Relaxed structures from a DFT study of Sn substituting for Al at the Σ5 (310)[001] symmetric tilt grain boundary in CsCl-type RuAl

They can include metastable forms and reference structures, such as a clean host or a free molecule. Learned potentials proposed many of the starting structures, and made any amorphous part.

A slab (Al77Ru78Sn, net moment 1.6 μB), relaxed in r2SCAN with the first 24 atoms held:
156
Lattice="8.9491 0 0 0 9.4332 0 0 0 37.64" pbc="T T F"
Al 0.002 8.624 17.707
Al 2.985 8.624 17.707
Al 5.968 8.624 17.707
Ru 1.493 3.805 18.046
Ru 4.476 3.805 18.046
Ru 7.459 3.805 18.046
Al 0.002 1.776 18.647
Al 2.985 1.776 18.647
Al 5.968 1.776 18.647
Ru 0.002 6.536 18.913
Ru 2.985 6.536 18.913
Ru 5.968 6.536 18.913
Ru 1.493 8.679 19.827
Ru 4.476 8.679 19.827
Ru 7.459 8.679 19.827
Al 0.002 4.094 20.071
Al 2.985 4.094 20.071
Al 5.968 4.094 20.071
Ru 1.493 5.921 20.908
Ru 4.476 5.921 20.908
Ru 7.459 5.921 20.908
Al 0.002 0.979 21.171
Al 2.985 0.979 21.171
Al 5.968 0.979 21.171
Ru 0.003 2.745 6.478
Ru 3.014 2.726 6.491
Ru 5.941 2.726 6.491
Ru 4.478 0.941 7.481
Ru 1.49 0.951 7.491
Ru 7.467 0.951 7.491
Al 0.002 5.388 7.608
Al 2.978 5.395 7.607
Al 5.976 5.395 7.607
Ru 1.495 3.553 8.384
Ru 4.477 3.56 8.378
Ru 7.46 3.553 8.384
Al 0.003 8.407 8.427
Al 2.979 8.403 8.436
Al 5.975 8.403 8.436
Ru 1.492 6.488 9.236
Ru 4.477 6.486 9.233
Ru 7.463 6.488 9.236
Al 0.003 1.703 9.437
Al 2.983 1.701 9.434
Al 5.971 1.701 9.434
Al 0.002 4.638 10.334
Al 2.983 4.641 10.335
Al 5.971 4.641 10.335
Ru 1.493 9.277 10.32
Ru 4.477 9.276 10.315
Ru 7.462 9.277 10.32
Ru 1.494 2.732 11.219
Ru 4.477 2.733 11.215
Ru 7.459 2.732 11.219
Al 0.002 7.401 11.218
Al 2.985 7.402 11.216
Al 5.969 7.402 11.216
Al 0.002 0.844 12.197
Al 2.986 0.844 12.194
Al 5.967 0.844 12.194
Ru 1.493 5.554 12.2
Ru 4.476 5.555 12.198
Ru 7.46 5.554 12.2
Al 0.002 3.637 13.098
Al 2.986 3.637 13.097
Al 5.967 3.637 13.097
Ru 1.494 8.38 13.118
Ru 4.476 8.38 13.117
Ru 7.459 8.38 13.118
Ru 1.494 1.784 14.085
Ru 4.476 1.784 14.084
Ru 7.458 1.783 14.085
Al 0.002 6.535 14.092
Al 2.985 6.535 14.092
Al 5.967 6.535 14.092
Ru 1.493 4.601 14.954
Ru 4.476 4.601 14.954
Ru 7.459 4.601 14.954
Al 0.002 9.307 14.993
Al 2.985 9.307 14.993
Al 5.967 9.306 14.993
Al 0.002 2.809 15.983
Al 2.985 2.809 15.983
Al 5.968 2.809 15.983
Ru 1.493 7.44 16.048
Ru 4.476 7.44 16.048
Ru 7.459 7.44 16.048
Al 0.001 5.479 16.72
Al 2.984 5.479 16.72
Al 5.968 5.479 16.72
Ru 1.494 0.942 16.872
Ru 4.476 0.942 16.872
Ru 7.46 0.942 16.872
Ru 1.493 2.96 21.757
Ru 4.476 2.96 21.758
Ru 7.46 2.96 21.757
Al 0.002 7.743 21.86
Al 2.985 7.744 21.86
Al 5.968 7.744 21.86
Al 0.002 4.82 22.831
Al 2.985 4.82 22.83
Al 5.968 4.819 22.83
Ru 1.493 0.104 22.897
Ru 4.476 0.104 22.897
Ru 7.459 0.104 22.897
Ru 1.493 6.717 23.723
Ru 4.476 6.717 23.722
Ru 7.459 6.717 23.722
Al 0.003 2.026 23.751
Al 2.985 2.026 23.752
Al 5.969 2.026 23.752
Ru 1.494 3.872 24.69
Ru 4.477 3.874 24.691
Ru 7.46 3.872 24.69
Al 0.002 8.56 24.755
Al 2.984 8.561 24.756
Al 5.97 8.561 24.756
Ru 4.478 1.042 25.65
Al 0.003 5.781 25.608
Al 2.984 5.782 25.607
Al 5.971 5.783 25.608
Ru 1.493 1.043 25.652
Ru 7.463 1.043 25.652
Al 0.004 2.919 26.584
Al 2.986 2.917 26.584
Al 5.969 2.916 26.584
Ru 1.492 7.639 26.618
Ru 4.478 7.639 26.612
Ru 7.463 7.64 26.618
Al 0.004 0.09 27.544
Al 2.981 0.09 27.538
Al 5.976 0.09 27.538
Ru 1.496 4.812 27.468
Ru 4.478 4.81 27.464
Ru 7.461 4.81 27.468
Ru 1.496 2.018 28.541
Ru 4.479 2.005 28.534
Ru 7.462 2.017 28.54
Al 0.003 6.654 28.478
Al 2.985 6.654 28.463
Al 5.971 6.654 28.463
Al 0.003 3.901 29.337
Al 2.996 3.887 29.335
Al 5.961 3.886 29.334
Ru 1.486 8.551 29.509
Ru 4.479 8.562 29.482
Ru 7.472 8.551 29.51
Al 2.985 0.949 30.157
Al 5.972 0.949 30.156
Al 0.004 0.967 30.156
Ru 1.506 5.666 30.329
Ru 4.48 5.666 30.341
Ru 7.45 5.665 30.331
Al 3.02 7.445 31.127
Al 5.936 7.446 31.127
Sn 0.003 7.481 31.548

A slab (Al77Ru78Sn, net moment 1.3 μB), relaxed in r2SCAN with the first 24 atoms held:
156
Lattice="8.9491 0 0 0 9.4332 0 0 0 37.64" pbc="T T F"
Al 0.002 8.624 17.707
Al 2.985 8.624 17.707
Al 5.968 8.624 17.707
Ru 1.493 3.805 18.046
Ru 4.476 3.805 18.046
Ru 7.459 3.805 18.046
Al 0.002 1.776 18.647
Al 2.985 1.776 18.647
Al 5.968 1.776 18.647
Ru 0.002 6.536 18.913
Ru 2.985 6.536 18.913
Ru 5.968 6.536 18.913
Ru 1.493 8.679 19.827
Ru 4.476 8.679 19.827
Ru 7.459 8.679 19.827
Al 0.002 4.094 20.071
Al 2.985 4.094 20.071
Al 5.968 4.094 20.071
Ru 1.493 5.921 20.908
Ru 4.476 5.921 20.908
Ru 7.459 5.921 20.908
Al 0.002 0.979 21.171
Al 2.985 0.979 21.171
Al 5.968 0.979 21.171
Ru 2.99 2.766 6.491
Ru 5.995 2.758 6.503
Ru 8.927 2.752 6.49
Sn 0.007 5.501 7.083
Ru 1.495 0.972 7.496
Ru 4.476 0.959 7.5
Ru 7.466 0.962 7.493
Al 3.017 5.37 7.624
Al 5.932 5.372 7.618
Ru 4.477 3.536 8.42
Ru 1.482 3.554 8.402
Ru 7.471 3.557 8.401
Al 2.975 8.408 8.43
Al 5.975 8.404 8.436
Al 0.007 8.439 8.452
Ru 1.475 6.476 9.205
Ru 4.476 6.492 9.243
Ru 7.481 6.473 9.2
Al 0.005 1.704 9.447
Al 2.979 1.702 9.443
Al 5.973 1.699 9.442
Al 0.005 4.643 10.326
Al 2.979 4.645 10.338
Al 5.973 4.647 10.34
Ru 1.498 9.279 10.328
Ru 4.476 9.274 10.317
Ru 7.458 9.278 10.326
Ru 1.494 2.733 11.226
Ru 4.478 2.735 11.226
Ru 7.46 2.733 11.224
Al 0.003 7.397 11.203
Al 2.976 7.396 11.205
Al 5.978 7.397 11.204
Al 0.002 0.846 12.2
Al 2.988 0.844 12.201
Al 5.966 0.844 12.199
Ru 1.492 5.556 12.196
Ru 4.476 5.557 12.199
Ru 7.462 5.557 12.195
Al 0.002 3.638 13.099
Al 2.984 3.639 13.101
Al 5.97 3.64 13.101
Ru 1.492 8.379 13.116
Ru 4.477 8.377 13.112
Ru 7.461 8.379 13.115
Ru 1.494 1.783 14.088
Ru 4.476 1.783 14.089
Ru 7.458 1.783 14.087
Al 0.002 6.535 14.093
Al 2.984 6.535 14.091
Al 5.969 6.535 14.091
Ru 1.493 4.603 14.954
Ru 4.476 4.602 14.954
Ru 7.459 4.603 14.954
Al 0.002 9.306 14.993
Al 2.985 9.304 14.991
Al 5.968 9.304 14.991
Al 0.002 2.809 15.983
Al 2.984 2.811 15.985
Al 5.969 2.811 15.985
Ru 1.493 7.44 16.048
Ru 4.476 7.44 16.047
Ru 7.459 7.44 16.048
Al 0.002 5.479 16.721
Al 2.985 5.48 16.72
Al 5.967 5.48 16.72
Ru 1.494 0.942 16.872
Ru 4.476 0.942 16.872
Ru 7.459 0.942 16.872
Ru 1.493 2.96 21.758
Ru 4.476 2.96 21.758
Ru 7.459 2.96 21.758
Al 0.001 7.744 21.859
Al 2.985 7.744 21.859
Al 5.968 7.744 21.859
Al 0.002 4.818 22.831
Al 2.985 4.818 22.831
Al 5.968 4.818 22.831
Ru 1.493 0.104 22.896
Ru 4.476 0.104 22.896
Ru 7.459 0.104 22.896
Ru 1.493 6.716 23.721
Ru 4.476 6.716 23.721
Ru 7.459 6.716 23.721
Al 0.002 2.025 23.753
Al 2.985 2.025 23.753
Al 5.968 2.025 23.753
Ru 1.494 3.872 24.693
Ru 4.477 3.871 24.693
Ru 7.46 3.872 24.693
Al 0.002 8.561 24.753
Al 2.985 8.561 24.753
Al 5.968 8.561 24.754
Al 0.003 5.782 25.607
Al 2.986 5.782 25.607
Al 5.969 5.782 25.607
Ru 1.494 1.042 25.653
Ru 4.477 1.042 25.653
Ru 7.46 1.042 25.653
Al 0.003 2.914 26.589
Al 2.986 2.914 26.589
Al 5.969 2.914 26.589
Ru 1.494 7.639 26.611
Ru 4.477 7.639 26.612
Ru 7.46 7.639 26.611
Al 0.004 0.091 27.541
Al 2.987 0.091 27.541
Al 5.97 0.091 27.541
Ru 1.495 4.809 27.464
Ru 4.478 4.81 27.464
Ru 7.461 4.81 27.464
Ru 1.496 2.013 28.548
Ru 4.479 2.013 28.548
Ru 7.461 2.013 28.548
Al 0.003 6.653 28.464
Al 2.986 6.653 28.464
Al 5.969 6.653 28.464
Al 0.004 3.894 29.334
Al 2.986 3.894 29.334
Al 5.97 3.894 29.334
Ru 1.495 8.554 29.495
Ru 4.478 8.554 29.495
Ru 7.462 8.554 29.495
Al 0.003 0.944 30.169
Al 2.986 0.944 30.169
Al 5.969 0.944 30.169
Ru 1.496 5.667 30.341
Ru 4.479 5.667 30.341
Ru 7.462 5.667 30.341
Al 0.004 7.44 31.14
Al 2.986 7.441 31.14
Al 5.969 7.441 31.14

A slab (Al77Ru78Sn, net moment 1.6 μB), relaxed in r2SCAN with the first 24 atoms held:
156
Lattice="8.9491 0 0 0 9.4332 0 0 0 37.64" pbc="T T F"
Al 0.002 8.624 17.707
Al 2.985 8.624 17.707
Al 5.968 8.624 17.707
Ru 1.493 3.805 18.046
Ru 4.476 3.805 18.046
Ru 7.459 3.805 18.046
Al 0.002 1.776 18.647
Al 2.985 1.776 18.647
Al 5.968 1.776 18.647
Ru 0.002 6.536 18.913
Ru 2.985 6.536 18.913
Ru 5.968 6.536 18.913
Ru 1.493 8.679 19.827
Ru 4.476 8.679 19.827
Ru 7.459 8.679 19.827
Al 0.002 4.094 20.071
Al 2.985 4.094 20.071
Al 5.968 4.094 20.071
Ru 1.493 5.921 20.908
Ru 4.476 5.921 20.908
Ru 7.459 5.921 20.908
Al 0.002 0.979 21.171
Al 2.985 0.979 21.171
Al 5.968 0.979 21.171
Ru 0.003 2.805 6.482
Ru 3.027 2.808 6.474
Ru 5.929 2.808 6.474
Ru 1.571 1.021 7.449
Ru 7.385 1.021 7.449
Ru 4.478 0.99 7.485
Al 0.002 5.343 7.608
Al 2.986 5.393 7.603
Al 5.967 5.393 7.603
Sn 0.002 8.365 8.079
Ru 1.508 3.562 8.408
Ru 4.476 3.566 8.408
Ru 7.445 3.562 8.409
Al 3.03 8.423 8.428
Al 5.924 8.423 8.428
Ru 1.499 6.483 9.237
Ru 4.477 6.486 9.238
Ru 7.456 6.483 9.237
Al 0.002 1.723 9.415
Al 5.965 1.705 9.45
Al 2.989 1.705 9.45
Al 0.002 4.642 10.341
Al 2.985 4.643 10.348
Al 5.968 4.643 10.348
Ru 1.477 9.272 10.284
Ru 4.477 9.284 10.331
Ru 7.477 9.272 10.284
Ru 1.491 2.73 11.225
Ru 4.477 2.732 11.23
Ru 7.462 2.73 11.224
Al 0.002 7.397 11.229
Al 2.978 7.408 11.213
Al 5.975 7.408 11.213
Al 0.002 0.837 12.186
Al 2.973 0.84 12.189
Al 5.98 0.84 12.189
Ru 1.494 5.555 12.202
Ru 4.476 5.562 12.205
Ru 7.459 5.555 12.202
Al 0.002 3.638 13.101
Al 2.984 3.638 13.102
Al 5.968 3.638 13.102
Ru 1.494 8.381 13.115
Ru 4.476 8.382 13.115
Ru 7.459 8.381 13.115
Ru 1.491 1.782 14.084
Ru 4.476 1.78 14.083
Ru 7.46 1.782 14.084
Al 0.002 6.536 14.093
Al 2.984 6.537 14.094
Al 5.968 6.536 14.094
Ru 1.493 4.601 14.956
Ru 4.476 4.601 14.956
Ru 7.459 4.601 14.956
Al 0.002 9.306 14.992
Al 2.985 9.306 14.993
Al 5.968 9.306 14.993
Al 0.002 2.809 15.985
Al 2.986 2.808 15.982
Al 5.967 2.808 15.982
Ru 1.493 7.441 16.047
Ru 4.476 7.439 16.05
Ru 7.459 7.44 16.047
Al 0.002 5.48 16.721
Al 2.984 5.479 16.721
Al 5.968 5.479 16.721
Ru 1.494 0.942 16.872
Ru 4.476 0.942 16.873
Ru 7.46 0.942 16.872
Ru 1.493 2.96 21.758
Ru 4.476 2.959 21.758
Ru 7.46 2.959 21.758
Al 0.002 7.744 21.859
Al 2.985 7.744 21.859
Al 5.968 7.744 21.859
Al 0.002 4.818 22.831
Al 2.985 4.818 22.831
Al 5.968 4.818 22.831
Ru 1.493 0.104 22.896
Ru 4.476 0.104 22.896
Ru 7.459 0.104 22.896
Ru 1.493 6.716 23.721
Ru 4.476 6.716 23.721
Ru 7.459 6.716 23.721
Al 0.002 2.025 23.753
Al 2.985 2.025 23.753
Al 5.968 2.025 23.753
Ru 1.494 3.871 24.693
Ru 4.477 3.871 24.693
Ru 7.46 3.871 24.693
Al 0.002 8.561 24.753
Al 2.985 8.561 24.753
Al 5.968 8.561 24.753
Al 0.003 5.782 25.607
Al 2.986 5.782 25.607
Al 5.969 5.782 25.607
Ru 1.494 1.042 25.653
Ru 4.477 1.042 25.653
Ru 7.46 1.042 25.653
Al 0.003 2.914 26.589
Al 2.986 2.914 26.589
Al 5.969 2.914 26.589
Ru 1.494 7.639 26.611
Ru 4.477 7.639 26.611
Ru 7.46 7.639 26.611
Al 0.004 0.091 27.541
Al 2.987 0.091 27.541
Al 5.97 0.091 27.541
Ru 1.495 4.809 27.464
Ru 4.478 4.809 27.464
Ru 7.461 4.809 27.464
Ru 1.496 2.013 28.548
Ru 4.479 2.013 28.548
Ru 7.462 2.013 28.548
Al 0.003 6.652 28.464
Al 2.986 6.652 28.464
Al 5.969 6.652 28.464
Al 0.004 3.894 29.334
Al 2.986 3.894 29.334
Al 5.97 3.894 29.334
Ru 1.495 8.554 29.495
Ru 4.479 8.554 29.495
Ru 7.462 8.554 29.495
Al 0.003 0.944 30.169
Al 2.986 0.944 30.169
Al 5.969 0.944 30.169
Ru 1.496 5.667 30.341
Ru 4.479 5.667 30.341
Ru 7.462 5.667 30.341
Al 0.003 7.44 31.14
Al 2.986 7.44 31.14
Al 5.969 7.44 31.14
